Relaxed structures: BaTl2Mo2O8

In BaTl2Mo2O8, a fraction x of the Mo atoms was replaced by W. Every composition used one cell of 13 atoms with 2 of these sites, and the atoms and the lattice relaxed.

BaTl2Mo2O8 (R-3m), unstable to distortion according to a learned potential, relaxed in PBEsol (Quantum ESPRESSO):
{"group": "R-3m", "cell": {"a": 6.016, "c": 21.839}, "sites": [["Ba", "3a", 0, 0, 0], ["Mo", "6c", 0, 0, 0.402], ["O", "6c", 0, 0, 0.3214], ["O", "18h", 0.0104, 0.5052, 0.239], ["Tl", "6c", 0, 0, 0.1942]]}

BaTl2Mo2O8 (R-3m), unstable to distortion according to a learned potential, relaxed in r2SCAN (VASP):
{"group": "R-3m", "cell": {"a": 6.062, "c": 22.012}, "sites": [["Ba", "3a", 0, 0, 0], ["Mo", "6c", 0, 0, 0.4019], ["O", "6c", 0, 0, 0.3218], ["O", "18h", 0.0123, 0.5062, 0.2392], ["Tl", "6c", 0, 0, 0.1942]]}

BaTl2Mo2O8 (R-3m), unstable to distortion according to a learned potential, relaxed in SG4 (VASP):
{"group": "R-3m", "cell": {"a": 6.042, "c": 21.893}, "sites": [["Ba", "3a", 0, 0, 0], ["Mo", "6c", 0, 0, 0.4013], ["O", "6c", 0, 0, 0.3209], ["O", "18h", 0.0113, 0.5056, 0.2398], ["Tl", "6c", 0, 0, 0.1942]]}

BaTl2MoWO8 (R3m), unstable to distortion according to a learned potential, relaxed in PBEsol (Quantum ESPRESSO):
{"group": "R3m", "cell": {"a": 6.037, "c": 21.829}, "sites": [["Ba", "3a", 0, 0, 0.0001], ["Mo", "3a", 0, 0, 0.4018], ["O", "3a", 0, 0, 0.3212], ["O", "3a", 0, 0, 0.6792], ["O", "9b", 0.0092, 0.5046, 0.2392], ["O", "9b", 0.1724, 0.3449, 0.0942], ["Tl", "3a", 0, 0, 0.1936], ["Tl", "3a", 0, 0, 0.806], ["W", "3a", 0, 0, 0.5981]]}

BaTl2MoWO8 (R3m), unstable to distortion according to a learned potential, relaxed in r2SCAN (VASP):
{"group": "R3m", "cell": {"a": 6.086, "c": 22.012}, "sites": [["Ba", "3a", 0, 0, 0.0002], ["Mo", "3a", 0, 0, 0.4017], ["O", "3a", 0, 0, 0.3216], ["O", "3a", 0, 0, 0.6791], ["O", "9b", 0.0102, 0.5051, 0.2393], ["O", "9b", 0.1735, 0.3469, 0.0939], ["Tl", "3a", 0, 0, 0.1935], ["Tl", "3a", 0, 0, 0.806], ["W", "3a", 0, 0, 0.5982]]}

BaTl2MoWO8 (R3m), unstable to distortion according to a learned potential, relaxed in SG4 (VASP):
{"group": "R3m", "cell": {"a": 6.069, "c": 21.896}, "sites": [["Ba", "3a", 0, 0, 0.9997], ["Mo", "3a", 0, 0, 0.5989], ["O", "3a", 0, 0, 0.32], ["O", "3a", 0, 0, 0.6793], ["O", "9b", 0.0126, 0.5063, 0.24], ["O", "9b", 0.1711, 0.3421, 0.0935], ["Tl", "3a", 0, 0, 0.1939], ["Tl", "3a", 0, 0, 0.8065], ["W", "3a", 0, 0, 0.4012]]}

BaTl2W2O8 (R-3m), unstable to distortion according to a learned potential, relaxed in PBEsol (Quantum ESPRESSO) (doubtful: two programs disagree under PBEsol):
{"group": "R-3m", "cell": {"a": 6.059, "c": 21.821}, "sites": [["Ba", "3a", 0, 0, 0], ["O", "6c", 0, 0, 0.3205], ["O", "18h", 0.0103, 0.5052, 0.2393], ["Tl", "6c", 0, 0, 0.1934], ["W", "6c", 0, 0, 0.4017]]}

BaTl2W2O8 (R-3m), unstable to distortion according to a learned potential, relaxed in r2SCAN (VASP) (doubtful: two programs disagree under PBEsol):
{"group": "R-3m", "cell": {"a": 6.11, "c": 22.012}, "sites": [["Ba", "3a", 0, 0, 0], ["O", "6c", 0, 0, 0.3207], ["O", "18h", 0.0115, 0.5057, 0.2395], ["Tl", "6c", 0, 0, 0.1933], ["W", "6c", 0, 0, 0.4016]]}

BaTl2W2O8 (R-3m), unstable to distortion according to a learned potential, relaxed in SG4 (VASP):
{"group": "R-3m", "cell": {"a": 6.095, "c": 21.9}, "sites": [["Ba", "3a", 0, 0, 0], ["O", "6c", 0, 0, 0.3197], ["O", "18h", 0.0101, 0.5051, 0.2401], ["Tl", "6c", 0, 0, 0.1933], ["W", "6c", 0, 0, 0.401]]}
